Relaxed structures from a DFT study of these cases:
- solid Al(OtBu)3(C2H7N) (C2H7N has SMILES CNC); molecular crystal, 4 formula units per primitive cell, hypothetical packing copied from the Ga analogue, an ordered model of a disordered crystal
- gaseous Al(OtBu)3(C2H7N) (C2H7N has SMILES CNC); 4 formula units per primitive cell, hypothetical packing copied from the Ga analogue, an ordered model of a disordered crystal

They can include metastable forms, forms that only their symmetry keeps from distorting, and reference structures, such as a clean host or a free molecule. Many lattices were held, and may come from another functional.

The crystal (AlC14H34NO3), relaxed in rev-vdW-DF2 with the lattice free:
{"group": "P2_1/c", "cell": {"a": 10.039, "b": 12.545, "c": 16.94, "beta": 122.02}, "sites": [["Al", "4e", 0.3331, 0.65, 0.9814], ["C", "4e", 0.0159, 0.5516, 0.1975], ["C", "4e", 0.0316, 0.5663, 0.8215], ["C", "4e", 0.0635, 0.6113, 0.7489], ["C", "4e", 0.095, 0.7194, 0.55], ["C", "4e", 0.1023, 0.1297, 0.6822], ["C", "4e", 0.1237, 0.5937, 0.4444], ["C", "4e", 0.2125, 0.6599, 0.5341], ["C", "4e", 0.3141, 0.5855, 0.6167], ["C", "4e", 0.3509, 0.551, 0.138], ["C", "4e", 0.3511, 0.2156, 0.5985], ["C", "4e", 0.3582, 0.1905, 0.9709], ["C", "4e", 0.3956, 0.0962, 0.3396], ["C", "4e", 0.4126, 0.6765, 0.3635], ["C", "4e", 0.4574, 0.2492, 0.064], ["H", "4e", 0.0074, 0.6641, 0.5475], ["H", "4e", 0.0279, 0.5835, 0.141], ["H", "4e", 0.0325, 0.7192, 0.9963], ["H", "4e", 0.0405, 0.1031, 0.822], ["H", "4e", 0.0438, 0.5359, 0.4475], ["H", "4e", 0.0535, 0.6456, 0.3836], ["H", "4e", 0.0739, 0.0991, 0.2997], ["H", "4e", 0.0746, 0.2155, 0.6723], ["H", "4e", 0.0927, 0.6969, 0.7619], ["H", "4e", 0.1202, 0.1028, 0.6267], ["H", "4e", 0.1284, 0.5618, 0.264], ["H", "4e", 0.1556, 0.7418, 0.1187], ["H", "4e", 0.1628, 0.5699, 0.7521], ["H", "4e", 0.2074, 0.5492, 0.4336], ["H", "4e", 0.2133, 0.1191, 0.7499], ["H", "4e", 0.2303, 0.526, 0.0865], ["H", "4e", 0.242, 0.5243, 0.6237], ["H", "4e", 0.2597, 0.1607, 0.5481], ["H", "4e", 0.2623, 0.2423, 0.9197], ["H", "4e", 0.292, 0.2152, 0.107], ["H", "4e", 0.305, 0.1185, 0.9802], ["H", "4e", 0.3245, 0.089, 0.3711], ["H", "4e", 0.3369, 0.6497, 0.3886], ["H", "4e", 0.3398, 0.7202, 0.2976], ["H", "4e", 0.3415, 0.0491, 0.2749], ["H", "4e", 0.3483, 0.6307, 0.1639], ["H", "4e", 0.3764, 0.632, 0.6818], ["H", "4e", 0.4018, 0.1804, 0.3234], ["H", "4e", 0.402, 0.5455, 0.6069], ["H", "4e", 0.4045, 0.0053, 0.6969], ["H", "4e", 0.4202, 0.1753, 0.6665], ["H", "4e", 0.4315, 0.1667, 0.9434], ["H", "4e", 0.4553, 0.02, 0.5735], ["H", "4e", 0.4618, 0.6055, 0.3497], ["N", "4e", 0.4434, 0.5568, 0.093], ["O", "4e", 0.1688, 0.5728, 0.9123], ["O", "4e", 0.316, 0.7318, 0.528], ["O", "4e", 0.472, 0.6567, 0.9477]]}

A free molecule (1 Al, 14 C, 34 H, 1 N and 3 O atoms), relaxed in rev-vdW-DF2:
53
pbc="F F F"
H -1.567 2.327 -0.198
H -2.96 1.21 -0.109
H -3.04 2.659 -1.149
H -0.104 2.375 -2.263
H -1.544 2.788 -3.241
H -0.542 1.383 -3.689
H -2.492 -0.215 -3.563
H -3.584 1.152 -3.19
H -3.516 -0.266 -2.102
H -2.734 -1.019 0.686
H -2.346 -0.804 2.418
H -3.194 -2.279 1.867
H -1.438 -2.644 -0.718
H -1.89 -3.979 0.378
H -0.169 -3.676 0.035
H -0.54 -2.249 3.487
H 0.363 -3.422 2.495
H -1.344 -3.744 2.921
H 2.108 0 2.37
H 3.477 0.769 1.504
H 2.928 1.429 3.067
H 1.58 3.82 0.432
H 3.151 2.98 0.337
H 2.635 3.733 1.875
H -0.331 2.798 1.73
H 0.671 2.646 3.198
H -0.127 1.201 2.512
H 3.27 -2.505 -1.11
H 2.189 -2.408 0.335
H 3.242 -1.032 -0.086
H 2.773 -1.083 -3.061
H 2.617 0.401 -2.055
H 1.247 -0.126 -3.072
H 0.967 -2.011 -1.69
O -0.973 -0.009 -1.434
O -0.073 -1.216 1.121
O 1.198 1.231 0.166
C -2.377 1.86 -0.78
C -0.945 1.956 -2.838
C -2.917 0.394 -2.75
C -2.42 -1.541 1.603
C -1.145 -3.187 0.197
C -0.623 -2.957 2.649
C 2.589 0.961 2.128
C 2.285 3.183 0.987
C 0.38 2.146 2.26
C -1.791 1.044 -1.939
C -1.058 -2.212 1.382
C 1.604 1.868 1.378
C 2.632 -1.847 -0.498
C 2.084 -0.472 -2.455
N 1.546 -1.25 -1.312
Al 0.247 -0.16 -0.214

A free molecule (1 Al, 14 C, 34 H, 1 N and 3 O atoms), relaxed in rev-vdW-DF2:
53
pbc="F F F"
H -0.19 0.979 -3.949
H 0.316 2.14 -2.68
H -1.072 2.516 -3.741
H -2.296 -0.391 -3.635
H -3.25 1.115 -3.481
H -3.325 -0.132 -2.201
H -2.618 1.541 -0.417
H -2.573 2.83 -1.653
H -1.128 2.503 -0.654
H -0.392 -3.665 0.122
H -1.477 -2.581 -0.82
H -2.16 -3.838 0.249
H -1.088 -2.084 3.452
H -0.163 -3.36 2.618
H -1.93 -3.537 2.833
H -3.515 -1.988 1.503
H -2.813 -0.809 0.357
H -2.634 -0.559 2.118
H 1.867 0.007 2.617
H 3.336 0.742 1.894
H 2.617 1.446 3.367
H 2.485 3.721 2.094
H 1.603 3.78 0.538
H 3.167 2.927 0.643
H -0.458 2.793 1.624
H 0.369 2.686 3.202
H -0.352 1.221 2.473
H 3.287 -2.677 -0.598
H 2.015 -2.507 0.675
H 3.18 -1.187 0.395
H 1.677 -0.244 -2.857
H 3.136 -1.276 -2.62
H 2.916 0.233 -1.662
H 1.113 -2.091 -1.506
O -0.759 -0.029 -1.546
O -0.252 -1.182 1.135
O 1.236 1.184 0.291
C -0.551 1.707 -3.204
C -2.662 0.367 -2.925
C -1.982 2.036 -1.169
C -1.343 -3.106 0.141
C -1.121 -2.817 2.631
C -2.659 -1.318 1.321
C 2.384 0.957 2.408
C 2.235 3.152 1.185
C 0.185 2.158 2.252
C -1.479 1.014 -2.197
C -1.335 -2.094 1.297
C 1.501 1.851 1.526
C 2.599 -1.981 -0.091
C 2.401 -0.621 -2.124
N 1.669 -1.351 -1.059
Al 0.284 -0.18 -0.173
